Relaxed structures from a DFT study of cyclo[CH2CH2CH2CH2CH2CH2CH2CH2] adsorbed on Cu(111)

They can include metastable forms and reference structures, such as a clean host or a free molecule. Learned potentials proposed many of the starting structures, and made any amorphous part.

A slab (C8Cu64H16), relaxed in rev-vdW-DF2 with the first 32 atoms held:
88
Lattice="10.2041 0 0 -5.102 8.837 0 0 0 25" pbc="T T F"
Cu 1.276 0.736 6
Cu 3.826 0.736 6
Cu 6.378 0.736 6
Cu 8.929 0.736 6
Cu 0 2.946 6
Cu 2.551 2.946 6
Cu 5.102 2.946 6
Cu 7.653 2.946 6
Cu -1.276 5.155 6
Cu 1.275 5.155 6
Cu 3.826 5.155 6
Cu 6.378 5.155 6
Cu -2.551 7.364 6
Cu 0 7.364 6
Cu 2.551 7.364 6
Cu 5.102 7.364 6
Cu 0 0 8.083
Cu 2.551 0 8.083
Cu 5.102 0 8.083
Cu 7.653 0 8.083
Cu -1.276 2.209 8.083
Cu 1.275 2.209 8.083
Cu 3.826 2.209 8.083
Cu 6.378 2.209 8.083
Cu -2.551 4.418 8.083
Cu 0 4.418 8.083
Cu 2.551 4.418 8.083
Cu 5.102 4.418 8.083
Cu -3.827 6.628 8.083
Cu -1.276 6.628 8.083
Cu 1.276 6.628 8.083
Cu 3.826 6.628 8.083
Cu -0.035 1.493 10.15
Cu 2.517 1.493 10.149
Cu 7.618 1.492 10.149
Cu 1.241 3.703 10.15
Cu 3.792 3.704 10.147
Cu 6.342 3.703 10.15
Cu -2.587 5.913 10.149
Cu -0.034 5.913 10.148
Cu 2.519 5.914 10.147
Cu 5.065 5.914 10.148
Cu -3.863 8.121 10.146
Cu -1.31 8.122 10.149
Cu 1.243 8.121 10.148
Cu 3.792 8.119 10.148
Cu 5.067 1.494 10.15
Cu -1.311 3.703 10.152
Cu 1.235 0.759 12.207
Cu 3.784 0.763 12.215
Cu 6.333 0.76 12.211
Cu 8.886 0.756 12.206
Cu -0.04 2.97 12.205
Cu 2.513 2.971 12.207
Cu 5.054 2.971 12.209
Cu 7.604 2.967 12.205
Cu -1.317 5.189 12.2
Cu 1.241 5.185 12.203
Cu 3.784 5.181 12.214
Cu 6.328 5.185 12.204
Cu -2.597 7.397 12.205
Cu -0.04 7.396 12.207
Cu 2.51 7.39 12.215
Cu 5.059 7.391 12.214
H -0.393 3.203 14.453
H -1.195 5.268 14.456
H 7.634 2.905 14.574
H 1.052 2.395 15.036
H 6.573 5.128 14.953
H 1.281 4.749 15.335
C 0.155 2.938 15.386
C -1.581 5.486 15.48
H -1.814 6.564 15.462
H 9.35 1.067 15.554
H 6.246 2.881 15.644
C 7.298 3.209 15.591
C 7.302 4.739 15.692
C 0.622 4.229 16.058
C -0.702 1.96 16.189
C -0.463 5.223 16.508
C 8.12 2.454 16.653
H 6.901 5.021 16.684
H 0.043 6.174 16.737
H 1.262 3.978 16.923
H 7.554 1.568 16.983
H -0.13 1.612 17.068
H 8.221 3.087 17.549
H -0.914 4.894 17.458

A slab (C8Cu64H16), relaxed in rev-vdW-DF2 with the first 32 atoms held:
88
Lattice="10.2041 0 0 -5.102 8.837 0 0 0 25" pbc="T T F"
Cu 1.276 0.736 6
Cu 3.826 0.736 6
Cu 6.378 0.736 6
Cu 8.929 0.736 6
Cu 0 2.946 6
Cu 2.551 2.946 6
Cu 5.102 2.946 6
Cu 7.653 2.946 6
Cu -1.276 5.155 6
Cu 1.275 5.155 6
Cu 3.826 5.155 6
Cu 6.378 5.155 6
Cu -2.551 7.364 6
Cu 0 7.364 6
Cu 2.551 7.364 6
Cu 5.102 7.364 6
Cu 0 0 8.083
Cu 2.551 0 8.083
Cu 5.102 0 8.083
Cu 7.653 0 8.083
Cu -1.276 2.209 8.083
Cu 1.275 2.209 8.083
Cu 3.826 2.209 8.083
Cu 6.378 2.209 8.083
Cu -2.551 4.418 8.083
Cu 0 4.418 8.083
Cu 2.551 4.418 8.083
Cu 5.102 4.418 8.083
Cu -3.827 6.628 8.083
Cu -1.276 6.628 8.083
Cu 1.276 6.628 8.083
Cu 3.826 6.628 8.083
Cu 5.067 1.493 10.146
Cu 7.617 1.493 10.149
Cu -1.311 3.703 10.149
Cu 1.241 3.702 10.149
Cu 3.793 3.7 10.147
Cu 6.342 3.701 10.147
Cu -2.585 5.909 10.148
Cu 2.515 5.91 10.149
Cu 5.067 5.909 10.149
Cu -1.309 8.12 10.148
Cu 1.239 8.12 10.148
Cu -0.035 1.493 10.153
Cu 2.516 1.492 10.15
Cu -0.035 5.911 10.152
Cu -3.861 8.12 10.152
Cu 3.792 8.12 10.153
Cu 1.234 0.76 12.208
Cu 3.788 0.759 12.207
Cu 6.33 0.76 12.207
Cu 8.88 0.764 12.207
Cu -0.044 2.977 12.207
Cu 2.51 2.972 12.207
Cu 5.059 2.969 12.212
Cu 7.609 2.973 12.209
Cu -1.318 5.178 12.216
Cu 1.232 5.178 12.216
Cu 3.782 5.173 12.206
Cu 6.338 5.174 12.208
Cu -2.586 7.383 12.205
Cu -0.043 7.388 12.216
Cu 2.502 7.384 12.205
Cu 5.061 7.381 12.204
H 0.867 0.539 14.493
H 5.187 7.309 14.545
H 8.879 0.818 14.563
H 2.739 7.432 14.992
H 2.287 1.387 15.081
C 1.389 0.844 15.428
H 0.348 2.704 15.506
H -2.559 7.888 15.474
C 8.529 0.541 15.584
H 7.472 0.855 15.608
H 4.566 6.036 15.579
C 4.784 7.117 15.567
C 3.449 7.852 15.732
C 0.502 1.838 16.178
C -3.246 8.422 16.158
C 9.323 1.342 16.635
C 5.873 7.428 16.611
H 3.033 7.595 16.725
H 8.739 2.231 16.924
H 6.386 6.491 16.884
H -2.637 8.713 17.032
H 1.052 2.228 17.053
H 5.394 7.781 17.539
H 9.415 0.741 17.554

A slab (C8Cu64H16), relaxed in rev-vdW-DF2 with the first 32 atoms held:
88
Lattice="10.2041 0 0 -5.102 8.837 0 0 0 25" pbc="T T F"
Cu 1.276 0.736 6
Cu 3.826 0.736 6
Cu 6.378 0.736 6
Cu 8.929 0.736 6
Cu 0 2.946 6
Cu 2.551 2.946 6
Cu 5.102 2.946 6
Cu 7.653 2.946 6
Cu -1.276 5.155 6
Cu 1.275 5.155 6
Cu 3.826 5.155 6
Cu 6.378 5.155 6
Cu -2.551 7.364 6
Cu 0 7.364 6
Cu 2.551 7.364 6
Cu 5.102 7.364 6
Cu 0 0 8.083
Cu 2.551 0 8.083
Cu 5.102 0 8.083
Cu 7.653 0 8.083
Cu -1.276 2.209 8.083
Cu 1.275 2.209 8.083
Cu 3.826 2.209 8.083
Cu 6.378 2.209 8.083
Cu -2.551 4.418 8.083
Cu 0 4.418 8.083
Cu 2.551 4.418 8.083
Cu 5.102 4.418 8.083
Cu -3.827 6.628 8.083
Cu -1.276 6.628 8.083
Cu 1.276 6.628 8.083
Cu 3.826 6.628 8.083
Cu 5.065 1.494 10.145
Cu 7.617 1.494 10.148
Cu -1.311 3.703 10.148
Cu 1.243 3.703 10.148
Cu 3.792 3.7 10.146
Cu 6.341 3.701 10.145
Cu -2.585 5.91 10.148
Cu 5.067 5.91 10.148
Cu -1.308 8.122 10.146
Cu 1.241 8.12 10.15
Cu -0.034 1.493 10.152
Cu 2.517 1.493 10.15
Cu -0.035 5.912 10.151
Cu 2.515 5.911 10.151
Cu -3.861 8.121 10.151
Cu 3.791 8.121 10.154
Cu 1.237 0.763 12.212
Cu 3.786 0.761 12.212
Cu 6.327 0.764 12.201
Cu 8.882 0.767 12.204
Cu -0.041 2.979 12.204
Cu 2.509 2.971 12.212
Cu 5.059 2.97 12.212
Cu 7.607 2.977 12.204
Cu -1.318 5.18 12.216
Cu 1.232 5.179 12.214
Cu 3.782 5.172 12.203
Cu 6.338 5.174 12.205
Cu -2.585 7.386 12.202
Cu -0.045 7.388 12.213
Cu 2.503 7.387 12.212
Cu 5.063 7.383 12.204
H 8.749 0.867 14.446
H 5.171 7.298 14.444
H 1.063 0.614 14.594
H 2.654 7.55 14.593
C 8.627 1.173 15.513
H 8.037 2.104 15.466
H 5.883 6.059 15.462
C 5.294 6.99 15.511
C 0.988 0.649 15.706
H 0.042 2.555 15.749
H 3.675 5.608 15.746
C 2.729 7.514 15.705
H 1.904 1.169 16.036
H 1.813 6.994 16.035
C -0.201 1.532 16.086
C 3.918 6.631 16.084
C 7.78 0.112 16.241
H 6.727 0.435 16.182
H -3.011 7.728 16.18
C -4.063 8.05 16.24
H -0.275 1.589 17.189
H 3.992 6.573 17.187
H 8.034 0.114 17.318
H -4.316 8.047 17.317

A slab (C8Cu64H16), relaxed in rev-vdW-DF2 with the first 32 atoms held:
88
Lattice="10.2041 0 0 -5.102 8.837 0 0 0 25" pbc="T T F"
Cu 1.276 0.736 6
Cu 3.826 0.736 6
Cu 6.378 0.736 6
Cu 8.929 0.736 6
Cu 0 2.946 6
Cu 2.551 2.946 6
Cu 5.102 2.946 6
Cu 7.653 2.946 6
Cu -1.276 5.155 6
Cu 1.275 5.155 6
Cu 3.826 5.155 6
Cu 6.378 5.155 6
Cu -2.551 7.364 6
Cu 0 7.364 6
Cu 2.551 7.364 6
Cu 5.102 7.364 6
Cu 0 0 8.083
Cu 2.551 0 8.083
Cu 5.102 0 8.083
Cu 7.653 0 8.083
Cu -1.276 2.209 8.083
Cu 1.275 2.209 8.083
Cu 3.826 2.209 8.083
Cu 6.378 2.209 8.083
Cu -2.551 4.418 8.083
Cu 0 4.418 8.083
Cu 2.551 4.418 8.083
Cu 5.102 4.418 8.083
Cu -3.827 6.628 8.083
Cu -1.276 6.628 8.083
Cu 1.276 6.628 8.083
Cu 3.826 6.628 8.083
Cu -0.035 1.493 10.147
Cu 2.516 1.493 10.149
Cu 7.622 1.493 10.148
Cu -1.309 3.699 10.147
Cu 1.241 3.7 10.147
Cu 3.792 3.702 10.15
Cu 6.345 3.7 10.148
Cu -0.033 5.909 10.148
Cu 2.518 5.91 10.148
Cu 5.068 5.911 10.149
Cu 1.243 8.12 10.149
Cu 3.794 8.122 10.146
Cu 5.069 1.493 10.15
Cu -2.585 5.91 10.15
Cu -3.86 8.12 10.15
Cu -1.309 8.12 10.152
Cu 1.229 0.763 12.206
Cu 3.783 0.767 12.204
Cu 6.343 0.764 12.204
Cu 8.889 0.76 12.213
Cu -0.041 2.968 12.214
Cu 2.508 2.973 12.21
Cu 5.062 2.974 12.209
Cu 7.613 2.969 12.214
Cu -1.314 5.169 12.202
Cu 1.238 5.173 12.206
Cu 3.786 5.178 12.215
Cu 6.334 5.175 12.207
Cu -2.594 7.386 12.206
Cu -0.034 7.382 12.201
Cu 2.518 7.387 12.204
Cu 5.057 7.388 12.208
H 0.007 7.275 14.471
H -2.192 7.502 14.474
H 3.643 0.742 14.575
H 6.106 0.67 14.946
H -3.569 6.593 15.072
H -1.581 5.315 15.38
C -2.675 7.146 15.412
H 1.449 7.237 15.468
C 0.384 7.525 15.491
H 1.228 0.066 15.566
C 4.07 0.91 15.59
H 4.261 1.995 15.634
C 5.429 0.207 15.691
C -1.739 6.147 16.093
C -3.15 8.364 16.205
C -0.356 6.662 16.53
H 5.867 0.441 16.68
C 3.025 0.533 16.658
H 0.26 5.779 16.766
H 2.498 1.445 16.981
H -2.251 5.704 16.966
H -3.72 8.024 17.088
H -0.437 7.224 17.475
H 3.545 0.161 17.556

A slab (C8Cu64H16), relaxed in rev-vdW-DF2 with the first 32 atoms held:
88
Lattice="10.2041 0 0 -5.102 8.837 0 0 0 25" pbc="T T F"
Cu 1.276 0.736 6
Cu 3.826 0.736 6
Cu 6.378 0.736 6
Cu 8.929 0.736 6
Cu 0 2.946 6
Cu 2.551 2.946 6
Cu 5.102 2.946 6
Cu 7.653 2.946 6
Cu -1.276 5.155 6
Cu 1.275 5.155 6
Cu 3.826 5.155 6
Cu 6.378 5.155 6
Cu -2.551 7.364 6
Cu 0 7.364 6
Cu 2.551 7.364 6
Cu 5.102 7.364 6
Cu 0 0 8.083
Cu 2.551 0 8.083
Cu 5.102 0 8.083
Cu 7.653 0 8.083
Cu -1.276 2.209 8.083
Cu 1.275 2.209 8.083
Cu 3.826 2.209 8.083
Cu 6.378 2.209 8.083
Cu -2.551 4.418 8.083
Cu 0 4.418 8.083
Cu 2.551 4.418 8.083
Cu 5.102 4.418 8.083
Cu -3.827 6.628 8.083
Cu -1.276 6.628 8.083
Cu 1.276 6.628 8.083
Cu 3.826 6.628 8.083
Cu -0.033 1.494 10.149
Cu 2.517 1.492 10.147
Cu 5.066 1.492 10.145
Cu 7.618 1.494 10.148
Cu 1.24 3.7 10.147
Cu 3.792 3.701 10.149
Cu 6.344 3.701 10.147
Cu -2.583 5.913 10.147
Cu -0.036 5.912 10.147
Cu -3.86 8.122 10.15
Cu -1.311 8.122 10.146
Cu 1.24 8.121 10.149
Cu -1.31 3.702 10.152
Cu 2.516 5.912 10.152
Cu 5.068 5.912 10.152
Cu 3.792 8.121 10.153
Cu 1.235 0.764 12.211
Cu 3.785 0.761 12.212
Cu 6.332 0.767 12.205
Cu 8.887 0.771 12.202
Cu -0.043 2.971 12.217
Cu 2.505 2.966 12.205
Cu 5.063 2.965 12.205
Cu 7.611 2.971 12.216
Cu -1.318 5.179 12.217
Cu 1.224 5.175 12.201
Cu 3.786 5.176 12.203
Cu 6.346 5.177 12.2
Cu -2.59 7.389 12.212
Cu -0.05 7.388 12.204
Cu 2.505 7.392 12.205
Cu 5.067 7.394 12.21
H 3.705 5.372 14.406
H 2.574 7.138 14.418
H 4.997 7.45 14.584
H 4.578 3.996 15.058
H 1.686 8.489 15.098
C 4.041 4.91 15.363
C 2.299 7.617 15.384
H 2.094 3.982 15.494
H 0.654 6.22 15.503
C 4.874 7.359 15.689
H 8.848 0.326 15.807
H 6.051 5.585 15.77
C 5.024 5.875 16.05
H -4.473 7.907 16.117
C 3.588 8.103 16.072
C 2.813 4.473 16.177
C 1.399 6.667 16.189
H 3.14 3.691 16.885
H 0.821 7.277 16.905
C 2.092 5.556 16.982
H 4.968 5.748 17.147
H 3.456 8.087 17.169
H 1.326 5.059 17.601
H 2.798 6.007 17.701
